Relaxed structures: R-3 CaSnF6(01-12) on I41/amd TiO2(101)

2 cells of CaSnF6(01-12) on 3 of TiO2(101), with [2-201] along [1-3-1]; the film is strained by −1.1% and −3.6% in the plane and +0.4% along its normal. The learned potential PET-MAD placed the film on the substrate, for up to three pairs of terminations. DFT then relaxed up to 6 Å on each side of the interface, with the rest of the substrate held and the rest of the film rigid, and the same atoms of each slab alone.

The interface (10 Ca, 60 F, 72 O, 10 Sn and 36 Ti atoms), relaxed in r2SCAN+rVV10:
188
Lattice="-5.678 -5.1208 0 5.678 -5.1208 0 0 0 53.76" pbc="T T F"
O -0.004 -9.292 7.048
O -1.897 -4.171 7.048
O 1.888 -4.171 7.048
O -1.895 -7.179 7.681
O 1.89 -7.179 7.681
O -0.002 -2.058 7.681
Ti -0.004 -7.681 7.903
Ti -1.896 -2.56 7.903
Ti 1.889 -2.56 7.903
O -3.788 -5.726 8.452
O -0.003 -5.726 8.452
O 3.782 -5.726 8.452
Ti -1.901 -5.349 8.47
Ti 1.884 -5.349 8.47
Ti -0.009 -0.228 8.47
O -0.002 -8.616 9.412
O -1.895 -3.495 9.412
O 1.891 -3.495 9.412
O -1.894 -5.74 10.509
O 1.891 -5.74 10.509
O -0.001 -0.619 10.509
Ti 0.004 -9.104 11.306
Ti -1.888 -3.983 11.306
Ti 1.897 -3.983 11.306
O -3.785 -3.581 11.433
O 0 -3.581 11.433
O 3.785 -3.581 11.433
O 0 -7.223 11.988
O -1.893 -2.102 11.988
O 1.893 -2.102 11.988
Ti -1.893 -6.856 12.134
Ti 1.893 -6.856 12.134
Ti 0 -1.735 12.134
O 0 -10.133 12.867
O -1.893 -5.012 12.867
O 1.893 -5.012 12.867
O -1.893 -7.189 14.039
O 1.893 -7.189 14.039
O 0 -2.068 14.039
Ti -1.893 -5.345 14.772
Ti 1.893 -5.345 14.772
Ti 0 -0.224 14.772
O -3.785 -4.978 14.918
O 0 -4.978 14.918
O 3.785 -4.978 14.918
O 0 -8.622 15.505
O -1.893 -3.501 15.505
O 1.893 -3.501 15.505
Ti -1.893 -8.255 15.651
Ti 1.893 -8.255 15.651
Ti 0 -3.134 15.651
O -1.893 -6.411 16.384
O 1.893 -6.411 16.384
O 0 -1.291 16.384
O -3.785 -3.467 17.556
O 0 -3.467 17.556
O 3.785 -3.467 17.556
Ti -1.893 -6.744 18.289
Ti 1.893 -6.744 18.289
Ti 0 -1.623 18.289
O -3.785 -6.377 18.435
O 0 -6.377 18.435
O 3.785 -6.377 18.435
O 0 -10.021 19.023
O -1.893 -4.9 19.023
O 1.893 -4.9 19.023
Ti -3.785 -4.533 19.169
Ti 0 -4.533 19.169
Ti 3.785 -4.533 19.169
O -1.893 -7.81 19.902
O 1.893 -7.81 19.902
O 0 -2.69 19.902
O -3.785 -4.866 21.073
O 0 -4.866 21.073
O 3.785 -4.866 21.073
Ti -1.893 -8.143 21.806
Ti 1.893 -8.143 21.806
Ti 0 -3.022 21.806
O 0.002 -7.768 21.928
O -1.896 -2.659 21.943
O 1.895 -2.667 21.935
O -1.89 -6.302 22.519
O 1.893 -6.301 22.536
O -0.001 -1.19 22.528
Ti -3.786 -5.916 22.644
Ti 0 -5.906 22.65
Ti 3.785 -5.907 22.654
O -3.822 -4.126 23.409
O -0.004 -4.117 23.416
O 3.822 -4.117 23.425
O -3.757 -6.343 24.532
O -0.012 -6.312 24.578
O 3.778 -6.316 24.566
Ti -3.799 -4.457 25.381
Ti -0.002 -4.42 25.401
Ti 3.796 -4.444 25.408
O -1.907 -4.064 25.408
O 1.907 -4.101 25.407
O -0.001 -9.169 25.496
O 1.876 -7.698 26.098
Ti 0.007 -7.218 26.127
Ti -1.902 -2.156 26.103
Ti 1.903 -2.14 26.106
O -1.871 -7.738 26.196
O -0.004 -2.632 26.161
O -3.858 -5.607 26.86
O 3.894 -5.61 26.938
O -0.067 -5.539 26.95
F 1.99 -3.29 27.911
F -2.203 -3.217 27.975
F 0.39 -7.671 28.418
F -2.497 -6.209 29.038
F 0.144 -1.943 29.131
F 2.5 -6.232 29.248
Ca 4.548 -5.258 29.218
Sn 2.107 -8.16 29.43
Ca -0.481 -5.382 29.375
F -4.602 -4.69 29.611
Sn 1.96 -2.473 29.699
F 3.642 -3.434 30.098
F 1.025 -4.087 30.367
F -2.014 -3.76 30.351
F 1.259 -7.501 31.08
F 1.773 -1.654 31.44
F -1.088 -6.033 31.541
F 4.423 -5.98 31.486
F 2.413 -4.581 32.736
F -0.627 -8.77 32.759
F -3.249 -4.549 32.755
F -0.624 -3.631 32.786
Ca 1.312 -7.851 33.326
Sn -1.526 -5.292 33.328
Sn 4.152 -5.292 33.328
Ca 1.312 -2.731 33.326
F 0.177 -6.052 33.95
F 0.177 -0.931 33.95
F -2.479 -6.892 33.961
F 3.199 -6.892 33.961
F -1.815 -4.498 35.114
F 3.863 -4.498 35.114
F 0.959 -8.646 35.418
F 0.959 -3.525 35.418
F -1.032 -7.088 36.58
F -4.063 -6.248 36.573
F 1.615 -6.248 36.573
F -1.032 -1.968 36.58
Sn 0.668 -7.852 37.204
Ca -2.173 -5.291 37.203
Ca 3.505 -5.291 37.203
Sn 0.668 -2.731 37.204
F -0.286 -9.453 37.838
F -0.286 -4.332 37.838
F -3.307 -3.492 37.826
F 2.371 -3.492 37.826
F 0.379 -7.059 38.99
F 0.379 -1.938 38.99
F -2.526 -6.085 39.294
F 3.152 -6.085 39.294
F -1.869 -3.687 40.449
F 3.809 -3.687 40.449
F -4.516 -4.528 40.456
F 1.162 -4.528 40.456
Ca 0.021 -7.851 41.079
Sn -2.816 -5.292 41.081
Sn 2.862 -5.292 41.081
Ca 0.021 -2.731 41.079
F 1.933 -6.904 41.702
F -1.092 -6.009 41.694
F 4.586 -6.009 41.694
F 1.933 -1.783 41.702
F -3.125 -4.444 42.838
F 2.553 -4.444 42.838
F -0.298 -8.489 43.24
F -0.298 -3.369 43.24
F -2.346 -6.98 44.335
F 3.331 -6.98 44.335
F 0.384 -6.107 44.358
F 0.384 -0.987 44.358
Ca -3.418 -5.12 44.916
Ca 2.26 -5.12 44.916
Sn -0.619 -7.682 45.025
Sn -0.619 -2.561 45.025
F 1.104 -8.469 45.636
F -1.556 -4.203 45.598
F 4.122 -4.203 45.598
F 1.104 -3.348 45.636
F -0.957 -6.793 46.693
F -0.957 -1.672 46.693

The strained slab of R-3 CaSnF6(01-12) alone (10 Ca, 60 F and 10 Sn atoms), relaxed in r2SCAN+rVV10:
80
Lattice="-5.678 -5.1208 0 5.678 -5.1208 0 0 0 32" pbc="T T F"
F -3.363 -3.786 6.531
F 2.314 -3.786 6.53
F 0.236 -7.233 7.573
F -2.791 -6.377 7.631
F 2.887 -6.377 7.631
F 0.236 -2.112 7.573
Sn 1.956 -8.02 8.19
Sn 1.956 -2.899 8.19
Ca -0.919 -5.456 8.28
Ca 4.759 -5.456 8.28
F -4.725 -4.471 8.85
F 0.953 -4.471 8.85
F -2.003 -3.606 8.89
F 3.675 -3.606 8.89
F 1.618 -7.205 9.964
F 1.618 -2.085 9.964
F -1.221 -6.13 10.364
F 4.457 -6.13 10.363
F -0.603 -8.801 11.502
F -3.252 -4.57 11.512
F 2.426 -4.57 11.512
F -0.603 -3.68 11.502
Ca 1.307 -7.848 12.118
Sn -1.531 -5.289 12.12
Sn 4.147 -5.289 12.12
Ca 1.307 -2.728 12.118
F 0.172 -6.049 12.742
F 0.172 -0.928 12.742
F -2.484 -6.889 12.753
F 3.194 -6.889 12.753
F -1.82 -4.495 13.906
F 3.858 -4.495 13.906
F 0.954 -8.643 14.21
F 0.954 -3.522 14.21
F -1.037 -7.085 15.372
F -4.067 -6.245 15.365
F 1.61 -6.245 15.365
F -1.037 -1.965 15.372
Sn 0.663 -7.849 15.996
Ca -2.177 -5.288 15.995
Ca 3.501 -5.288 15.995
Sn 0.663 -2.728 15.996
F -0.29 -9.45 16.63
F -0.29 -4.329 16.63
F -3.312 -3.489 16.618
F 2.366 -3.489 16.618
F 0.374 -7.056 17.783
F 0.374 -1.935 17.783
F -2.53 -6.082 18.086
F 3.148 -6.082 18.086
F -4.521 -4.525 19.248
F 1.157 -4.525 19.248
F -1.874 -3.684 19.241
F 3.804 -3.684 19.241
Ca 0.016 -7.848 19.871
Sn -2.821 -5.289 19.873
Sn 2.857 -5.289 19.873
Ca 0.016 -2.728 19.871
F 1.928 -6.901 20.494
F -1.097 -6.006 20.486
F 4.581 -6.006 20.486
F 1.928 -1.78 20.494
F -3.13 -4.441 21.63
F 2.548 -4.441 21.63
F -0.303 -8.486 22.032
F -0.303 -3.366 22.032
F -2.351 -6.976 23.127
F 3.327 -6.977 23.127
F 0.38 -6.105 23.15
F 0.38 -0.984 23.15
Ca -3.423 -5.117 23.708
Ca 2.255 -5.117 23.708
Sn -0.624 -7.679 23.817
Sn -0.624 -2.558 23.817
F 1.1 -8.466 24.428
F -1.561 -4.2 24.39
F 4.117 -4.2 24.39
F 1.1 -3.345 24.428
F -0.962 -6.79 25.485
F -0.962 -1.669 25.485
